Relaxed surfaces of Ir2Pd3 (R-3m)

Miller indices refer to the conventional cell with roughly a = 2.8 Å, c = 33.9 Å. A slab's termination, or an adsorbate's site, needn't be the most stable one. Unless it was free, the lattice is the bulk crystal's, which may come from another functional.

A (0001) slab (Ir2Pd3), relaxed in r2SCAN with the first atom held:
5
Lattice="2.744 0 0 -1.372 2.3764 0 0 0 23.2126" pbc="T T F"
Ir 0 1.584 11.684
Pd 0 0 7.189
Pd 1.372 0.792 9.462
Ir 0 0 13.803
Pd 1.372 0.792 16.049
